Relaxed point defects in Sb3Te2Se2 (C2/m)

Each is one defect in a periodic cell, named by the atoms that it adds and removes. Nearby atoms may have rearranged, and its site needn't be the most stable one. Unless it was free, the lattice is the bulk crystal's, which may come from another functional.

One Sb vacancy (Sb23Se16Te16), relaxed in r2SCAN+rVV10:
55
Lattice="-13.9892 0 -0.1049 -13.299 8.4698 -7.3167 -13.299 -8.4698 -7.3167" pbc="T T T"
Se -35.452 0 -13.996
Sb -30.399 0 -12.941
Te -32.218 -2.147 -11.874
Te -32.218 2.147 -11.874
Te -25.148 0 -11.791
Te -28.662 -4.215 -10.232
Te -28.671 0 -10.217
Te -28.662 4.215 -10.232
Te -21.654 -2.091 -10.149
Te -21.654 2.091 -10.149
Sb -30.473 -2.133 -9.269
Sb -30.473 2.133 -9.269
Sb -23.461 0 -9.229
Sb -23.519 -4.29 -9.114
Sb -23.519 4.29 -9.114
Sb -16.454 -6.374 -9.044
Sb -16.454 6.374 -9.044
Se -25.323 -6.347 -8.112
Se -18.46 -4.267 -8.096
Se -25.513 -2.166 -8.14
Se -18.511 0 -8.14
Se -25.513 2.166 -8.14
Se -18.46 4.267 -8.096
Se -25.323 6.347 -8.112
Sb -20.294 -6.301 -7.369
Sb -20.294 -2.051 -7.369
Sb -20.294 2.051 -7.369
Sb -20.294 6.301 -7.369
Sb -13.299 -4.174 -7.317
Sb -13.299 0 -7.317
Sb -13.299 4.174 -7.317
Se -15.265 -6.347 -6.627
Se -22.127 -4.267 -6.643
Se -15.074 -2.166 -6.599
Se -22.076 0 -6.598
Se -15.074 2.166 -6.599
Se -22.127 4.267 -6.643
Se -15.265 6.347 -6.627
Sb -24.133 -6.374 -5.694
Sb -24.133 6.374 -5.694
Sb -17.068 -4.29 -5.624
Sb -17.068 4.29 -5.624
Sb -10.115 -2.133 -5.469
Sb -17.126 0 -5.509
Sb -10.115 2.133 -5.469
Te -18.933 -2.091 -4.59
Te -18.933 2.091 -4.59
Te -11.926 -4.215 -4.507
Te -11.917 0 -4.521
Te -11.926 4.215 -4.507
Te -8.369 -2.147 -2.864
Te -15.439 0 -2.948
Te -8.369 2.147 -2.864
Sb -10.188 0 -1.798
Se -5.135 0 -0.743
